Relaxed structures from a DFT study of CH4 adsorbed on hydroxylated anatase TiO2(001), with 4.7 terminal OH per nm²

They can include metastable forms and reference structures, such as a clean host or a free molecule. Learned potentials proposed many of the starting structures, and made any amorphous part.

A slab (CH16O78Ti36), relaxed in r2SCAN+rVV10 with the first 63 atoms held:
131
Lattice="11.3252 0 0 0 11.3252 0 0 0 29" pbc="T T F"
H 8.209 0.358 5
H 1.219 0.565 5.51
H 5.074 3.08 5.616
O 7.602 0.597 5.709
H 11.316 2.146 5.725
O 0.296 0.587 5.818
O 3.492 0.589 5.821
H 3.692 1.567 5.768
H 7.426 2.144 5.76
O 11.254 3.138 5.788
O 4.137 3.077 5.883
O 7.269 3.125 5.881
O 0.017 5.879 6.621
O 3.733 5.895 6.627
O 7.56 5.909 6.598
O 11.28 9.149 6.622
O 3.805 9.166 6.598
O 7.571 9.197 6.658
Ti 11.31 4.165 7.205
Ti 3.755 10.856 7.22
Ti 7.536 10.867 7.233
Ti 3.772 4.221 7.28
Ti 7.527 4.213 7.252
Ti 11.322 10.812 7.269
Ti -0.001 7.499 7.414
Ti 3.772 7.538 7.405
Ti 7.549 7.511 7.417
O 9.453 11.131 7.65
O 5.666 11.151 7.643
O 1.909 3.917 7.657
O 9.411 4.004 7.693
O 5.644 4.198 7.778
O 5.663 7.532 7.775
O 9.434 7.519 7.785
O 1.884 7.566 7.78
O 1.871 10.9 7.752
O 3.765 3.738 9.233
O 7.541 3.722 9.218
O 11.323 3.737 9.187
O 7.551 11.246 9.197
O 11.315 11.25 9.237
O 3.781 11.277 9.204
O 3.774 7.502 9.328
O 7.546 7.479 9.333
O 11.324 7.494 9.337
Ti 1.874 3.714 9.639
Ti 9.431 3.734 9.633
Ti 5.655 11.305 9.639
Ti 9.438 11.298 9.65
Ti 5.659 3.75 9.663
Ti 1.887 7.501 9.727
Ti 5.658 7.518 9.728
Ti 9.437 7.51 9.728
Ti 1.89 11.271 9.658
O 1.877 1.839 10.058
O 5.665 1.846 10.059
O 9.434 1.844 10.06
O 1.883 5.615 10.093
O 5.657 5.631 10.125
O 9.435 5.617 10.103
O 1.894 9.389 10.119
O 5.66 9.404 10.093
O 9.427 9.398 10.096
O 5.645 11.286 11.604
O 9.439 11.295 11.637
O 1.87 3.721 11.672
O 5.667 3.721 11.694
O 9.431 3.723 11.68
O 1.887 7.512 11.67
O 5.658 7.517 11.699
O 9.428 7.508 11.687
O 1.884 11.294 11.656
Ti 1.885 9.413 12.039
Ti 5.655 9.409 12.031
Ti 9.428 9.414 12.029
Ti 5.653 1.828 12.08
Ti 1.885 1.861 12.105
Ti 9.431 1.864 12.097
Ti 1.881 5.612 12.097
Ti 5.668 5.588 12.126
Ti 9.433 5.601 12.127
O 3.769 9.412 12.436
O 7.543 9.41 12.422
O 11.321 9.381 12.425
O 3.762 1.845 12.533
O 7.552 1.813 12.509
O 11.315 1.81 12.55
O 3.776 5.613 12.53
O 11.323 5.596 12.541
O 7.541 5.617 12.576
O 5.667 1.418 13.971
O 1.894 6.04 13.99
O 1.878 9.426 13.993
O 9.432 9.427 13.973
O 5.659 9.476 13.98
O 1.882 1.711 14.093
O 9.412 1.698 14.094
O 5.632 5.792 14.114
O 9.453 5.872 14.068
Ti 7.543 9.404 14.346
Ti 11.317 9.402 14.34
Ti 3.771 9.433 14.357
Ti 0.005 1.433 14.516
Ti 3.789 1.418 14.514
Ti 7.54 1.382 14.475
Ti 0.01 6.091 14.51
Ti 3.77 6.102 14.482
Ti 7.557 6.057 14.559
O 3.807 7.781 15.119
O 7.528 7.776 15.128
O 11.303 7.794 15.147
O 7.594 11.05 15.146
O 11.297 11.092 15.1
O 3.729 11.062 15.164
O 4.094 2.501 15.89
O 7.169 2.511 15.882
O 0.244 5.022 15.9
O 3.419 4.972 15.899
O 11.288 2.483 16.035
H 3.865 3.474 15.962
H 0.098 4.039 16.017
H 7.529 4.06 16.039
O 7.614 5.05 15.994
H 6.224 2.514 16.127
H 2.484 4.974 16.171
H 10.776 2.163 16.79
H 9.571 0.239 17.213
H 8.92 1.781 17.834
C 9.409 0.845 18.103
H 10.357 1.032 18.609
H 8.756 0.302 18.783

A slab (CH16O78Ti36), relaxed in r2SCAN+rVV10 with the first 63 atoms held:
131
Lattice="11.3252 0 0 0 11.3252 0 0 0 29" pbc="T T F"
H 8.209 0.358 5
H 1.219 0.565 5.51
H 5.074 3.08 5.616
O 7.602 0.597 5.709
H 11.316 2.146 5.725
O 0.296 0.587 5.818
O 3.492 0.589 5.821
H 3.692 1.567 5.768
H 7.426 2.144 5.76
O 11.254 3.138 5.788
O 4.137 3.077 5.883
O 7.269 3.125 5.881
O 0.017 5.879 6.621
O 3.733 5.895 6.627
O 7.56 5.909 6.598
O 11.28 9.149 6.622
O 3.805 9.166 6.598
O 7.571 9.197 6.658
Ti 11.31 4.165 7.205
Ti 3.755 10.856 7.22
Ti 7.536 10.867 7.233
Ti 3.772 4.221 7.28
Ti 7.527 4.213 7.252
Ti 11.322 10.812 7.269
Ti -0.001 7.499 7.414
Ti 3.772 7.538 7.405
Ti 7.549 7.511 7.417
O 9.453 11.131 7.65
O 5.666 11.151 7.643
O 1.909 3.917 7.657
O 9.411 4.004 7.693
O 5.644 4.198 7.778
O 5.663 7.532 7.775
O 9.434 7.519 7.785
O 1.884 7.566 7.78
O 1.871 10.9 7.752
O 3.765 3.738 9.233
O 7.541 3.722 9.218
O 11.323 3.737 9.187
O 7.551 11.246 9.197
O 11.315 11.25 9.237
O 3.781 11.277 9.204
O 3.774 7.502 9.328
O 7.546 7.479 9.333
O 11.324 7.494 9.337
Ti 1.874 3.714 9.639
Ti 9.431 3.734 9.633
Ti 5.655 11.305 9.639
Ti 9.438 11.298 9.65
Ti 5.659 3.75 9.663
Ti 1.887 7.501 9.727
Ti 5.658 7.518 9.728
Ti 9.437 7.51 9.728
Ti 1.89 11.271 9.658
O 1.877 1.839 10.058
O 5.665 1.846 10.059
O 9.434 1.844 10.06
O 1.883 5.615 10.093
O 5.657 5.631 10.125
O 9.435 5.617 10.103
O 1.894 9.389 10.119
O 5.66 9.404 10.093
O 9.427 9.398 10.096
O 5.645 11.286 11.604
O 9.44 11.295 11.637
O 1.87 3.721 11.672
O 5.667 3.721 11.694
O 9.431 3.724 11.68
O 1.887 7.511 11.67
O 5.659 7.517 11.699
O 9.428 7.508 11.687
O 1.884 11.294 11.656
Ti 1.885 9.413 12.039
Ti 5.656 9.409 12.031
Ti 9.428 9.414 12.029
Ti 5.653 1.828 12.08
Ti 1.885 1.861 12.106
Ti 9.431 1.864 12.097
Ti 1.881 5.612 12.097
Ti 5.668 5.588 12.126
Ti 9.433 5.601 12.127
O 3.769 9.412 12.436
O 7.543 9.411 12.422
O 11.321 9.381 12.425
O 3.762 1.845 12.533
O 7.552 1.813 12.509
O 11.316 1.81 12.55
O 3.776 5.613 12.531
O 11.323 5.597 12.541
O 7.541 5.617 12.576
O 5.668 1.419 13.971
O 1.894 6.039 13.99
O 1.878 9.426 13.993
O 9.432 9.427 13.974
O 5.659 9.476 13.98
O 1.882 1.711 14.093
O 9.412 1.698 14.093
O 5.632 5.792 14.114
O 9.453 5.871 14.068
Ti 7.543 9.404 14.346
Ti 11.317 9.402 14.339
Ti 3.771 9.434 14.357
Ti 0.005 1.433 14.516
Ti 3.789 1.418 14.514
Ti 7.54 1.382 14.475
Ti 0.01 6.091 14.51
Ti 3.77 6.102 14.482
Ti 7.557 6.058 14.559
O 3.806 7.781 15.119
O 7.529 7.776 15.128
O 11.303 7.794 15.146
O 7.594 11.05 15.146
O 11.298 11.092 15.1
O 3.729 11.062 15.164
O 4.094 2.501 15.89
O 7.17 2.511 15.882
O 0.244 5.022 15.899
O 3.419 4.972 15.899
O 11.287 2.482 16.036
H 3.865 3.474 15.963
H 0.097 4.039 16.018
H 7.53 4.062 16.04
O 7.614 5.052 15.995
H 6.225 2.515 16.128
H 2.484 4.974 16.172
H 10.777 2.162 16.792
H 9.638 0.189 17.237
H 8.9 1.713 17.803
C 9.425 0.808 18.108
H 10.349 1.052 18.631
H 8.78 0.251 18.785

A slab (CH16O78Ti36), relaxed in r2SCAN+rVV10 with the first 63 atoms held:
131
Lattice="11.3252 0 0 0 11.3252 0 0 0 29" pbc="T T F"
H 8.209 0.358 5
H 1.219 0.565 5.51
H 5.074 3.08 5.616
O 7.602 0.597 5.709
H 11.316 2.146 5.725
O 0.296 0.587 5.818
O 3.492 0.589 5.821
H 3.692 1.567 5.768
H 7.426 2.144 5.76
O 11.254 3.138 5.788
O 4.137 3.077 5.883
O 7.269 3.125 5.881
O 0.017 5.879 6.621
O 3.733 5.895 6.627
O 7.56 5.909 6.598
O 11.28 9.149 6.622
O 3.805 9.166 6.598
O 7.571 9.197 6.658
Ti 11.31 4.165 7.205
Ti 3.755 10.856 7.22
Ti 7.536 10.867 7.233
Ti 3.772 4.221 7.28
Ti 7.527 4.213 7.252
Ti 11.322 10.812 7.269
Ti -0.001 7.499 7.414
Ti 3.772 7.538 7.405
Ti 7.549 7.511 7.417
O 9.453 11.131 7.65
O 5.666 11.151 7.643
O 1.909 3.917 7.657
O 9.411 4.004 7.693
O 5.644 4.198 7.778
O 5.663 7.532 7.775
O 9.434 7.519 7.785
O 1.884 7.566 7.78
O 1.871 10.9 7.752
O 3.765 3.738 9.233
O 7.541 3.722 9.218
O 11.323 3.737 9.187
O 7.551 11.246 9.197
O 11.315 11.25 9.237
O 3.781 11.277 9.204
O 3.774 7.502 9.328
O 7.546 7.479 9.333
O 11.324 7.494 9.337
Ti 1.874 3.714 9.639
Ti 9.431 3.734 9.633
Ti 5.655 11.305 9.639
Ti 9.438 11.298 9.65
Ti 5.659 3.75 9.663
Ti 1.887 7.501 9.727
Ti 5.658 7.518 9.728
Ti 9.437 7.51 9.728
Ti 1.89 11.271 9.658
O 1.877 1.839 10.058
O 5.665 1.846 10.059
O 9.434 1.844 10.06
O 1.883 5.615 10.093
O 5.657 5.631 10.125
O 9.435 5.617 10.103
O 1.894 9.389 10.119
O 5.66 9.404 10.093
O 9.427 9.398 10.096
O 5.644 11.287 11.604
O 9.437 11.295 11.636
O 1.868 3.721 11.672
O 5.668 3.721 11.694
O 9.433 3.723 11.68
O 1.886 7.512 11.67
O 5.658 7.516 11.699
O 9.43 7.508 11.687
O 1.886 11.295 11.656
Ti 1.885 9.413 12.04
Ti 5.655 9.409 12.031
Ti 9.429 9.414 12.029
Ti 5.652 1.828 12.08
Ti 1.885 1.861 12.105
Ti 9.43 1.864 12.096
Ti 1.881 5.613 12.096
Ti 5.668 5.588 12.127
Ti 9.435 5.601 12.128
O 3.769 9.411 12.436
O 7.542 9.409 12.422
O 11.321 9.386 12.425
O 3.761 1.846 12.534
O 7.551 1.812 12.507
O 11.314 1.805 12.548
O 3.777 5.612 12.531
O 11.324 5.597 12.542
O 7.543 5.616 12.577
O 5.667 1.424 13.972
O 1.896 6.046 13.988
O 1.878 9.428 13.993
O 9.432 9.425 13.972
O 5.659 9.476 13.98
O 1.88 1.713 14.094
O 9.412 1.701 14.094
O 5.633 5.791 14.115
O 9.455 5.87 14.07
Ti 7.543 9.402 14.345
Ti 11.317 9.408 14.341
Ti 3.771 9.435 14.357
Ti 0.003 1.435 14.513
Ti 3.788 1.42 14.515
Ti 7.539 1.381 14.473
Ti 0.013 6.1 14.511
Ti 3.771 6.104 14.483
Ti 7.558 6.055 14.559
O 3.808 7.783 15.119
O 7.529 7.774 15.126
O 11.303 7.8 15.149
O 7.595 11.05 15.142
O 11.294 11.094 15.102
O 3.73 11.064 15.163
O 4.09 2.503 15.891
O 7.179 2.505 15.887
O 0.258 5.04 15.908
O 3.417 4.976 15.901
O 11.291 2.507 16.016
H 3.861 3.476 15.965
H 0.139 4.047 15.987
H 7.535 4.058 16.044
O 7.617 5.048 15.996
H 6.236 2.506 16.142
H 2.483 4.986 16.176
H 10.685 2.33 16.747
H 9.552 4.14 17.853
H 8.94 2.47 18.014
C 9.453 3.288 18.523
H 10.434 2.97 18.875
H 8.853 3.58 19.382

A slab (CH16O78Ti36), relaxed in r2SCAN+rVV10 with the first 63 atoms held:
131
Lattice="11.3252 0 0 0 11.3252 0 0 0 29" pbc="T T F"
H 8.209 0.358 5
H 1.219 0.565 5.51
H 5.074 3.08 5.616
O 7.602 0.597 5.709
H 11.316 2.146 5.725
O 0.296 0.587 5.818
O 3.492 0.589 5.821
H 3.692 1.567 5.768
H 7.426 2.144 5.76
O 11.254 3.138 5.788
O 4.137 3.077 5.883
O 7.269 3.125 5.881
O 0.017 5.879 6.621
O 3.733 5.895 6.627
O 7.56 5.909 6.598
O 11.28 9.149 6.622
O 3.805 9.166 6.598
O 7.571 9.197 6.658
Ti 11.31 4.165 7.205
Ti 3.755 10.856 7.22
Ti 7.536 10.867 7.233
Ti 3.772 4.221 7.28
Ti 7.527 4.213 7.252
Ti 11.322 10.812 7.269
Ti -0.001 7.499 7.414
Ti 3.772 7.538 7.405
Ti 7.549 7.511 7.417
O 9.453 11.131 7.65
O 5.666 11.151 7.643
O 1.909 3.917 7.657
O 9.411 4.004 7.693
O 5.644 4.198 7.778
O 5.663 7.532 7.775
O 9.434 7.519 7.785
O 1.884 7.566 7.78
O 1.871 10.9 7.752
O 3.765 3.738 9.233
O 7.541 3.722 9.218
O 11.323 3.737 9.187
O 7.551 11.246 9.197
O 11.315 11.25 9.237
O 3.781 11.277 9.204
O 3.774 7.502 9.328
O 7.546 7.479 9.333
O 11.324 7.494 9.337
Ti 1.874 3.714 9.639
Ti 9.431 3.734 9.633
Ti 5.655 11.305 9.639
Ti 9.438 11.298 9.65
Ti 5.659 3.75 9.663
Ti 1.887 7.501 9.727
Ti 5.658 7.518 9.728
Ti 9.437 7.51 9.728
Ti 1.89 11.271 9.658
O 1.877 1.839 10.058
O 5.665 1.846 10.059
O 9.434 1.844 10.06
O 1.883 5.615 10.093
O 5.657 5.631 10.125
O 9.435 5.617 10.103
O 1.894 9.389 10.119
O 5.66 9.404 10.093
O 9.427 9.398 10.096
O 5.646 11.288 11.609
O 9.439 11.294 11.636
O 1.872 3.721 11.671
O 5.665 3.721 11.693
O 9.432 3.723 11.679
O 1.885 7.511 11.671
O 5.659 7.517 11.699
O 9.429 7.508 11.687
O 1.883 11.294 11.656
Ti 1.884 9.413 12.04
Ti 5.656 9.41 12.031
Ti 9.429 9.413 12.028
Ti 5.651 1.831 12.084
Ti 1.886 1.861 12.105
Ti 9.43 1.863 12.095
Ti 1.882 5.611 12.096
Ti 5.667 5.589 12.125
Ti 9.433 5.6 12.126
O 3.769 9.41 12.435
O 7.544 9.407 12.423
O 11.32 9.381 12.428
O 3.761 1.838 12.535
O 7.552 1.811 12.505
O 11.316 1.806 12.546
O 3.777 5.615 12.528
O 11.324 5.595 12.539
O 7.542 5.614 12.574
O 5.669 1.465 13.985
O 1.896 6.031 13.99
O 1.878 9.43 13.994
O 9.432 9.426 13.975
O 5.659 9.474 13.98
O 1.878 1.724 14.095
O 9.414 1.705 14.09
O 5.631 5.787 14.112
O 9.453 5.87 14.067
Ti 7.544 9.401 14.346
Ti 11.316 9.403 14.342
Ti 3.771 9.435 14.354
Ti 0.005 1.438 14.513
Ti 3.787 1.426 14.522
Ti 7.543 1.389 14.475
Ti 0.012 6.087 14.507
Ti 3.772 6.102 14.482
Ti 7.556 6.052 14.556
O 3.806 7.782 15.115
O 7.521 7.77 15.12
O 11.31 7.79 15.139
O 7.582 11.057 15.13
O 11.3 11.099 15.093
O 3.734 11.066 15.158
O 4.056 2.491 15.915
O 7.229 2.497 15.916
O 0.243 5.024 15.902
O 3.426 4.978 15.905
O 11.272 2.485 16.043
H 3.856 3.47 15.981
H 0.098 4.042 16.018
H 7.554 4.057 16.048
O 7.616 5.048 15.993
H 6.301 2.481 16.213
H 2.492 4.984 16.181
H 10.728 2.205 16.787
H 9.528 10.217 17.002
H 9.549 8.437 17.126
C 9.305 9.364 17.642
H 8.246 9.37 17.892
H 9.894 9.434 18.554
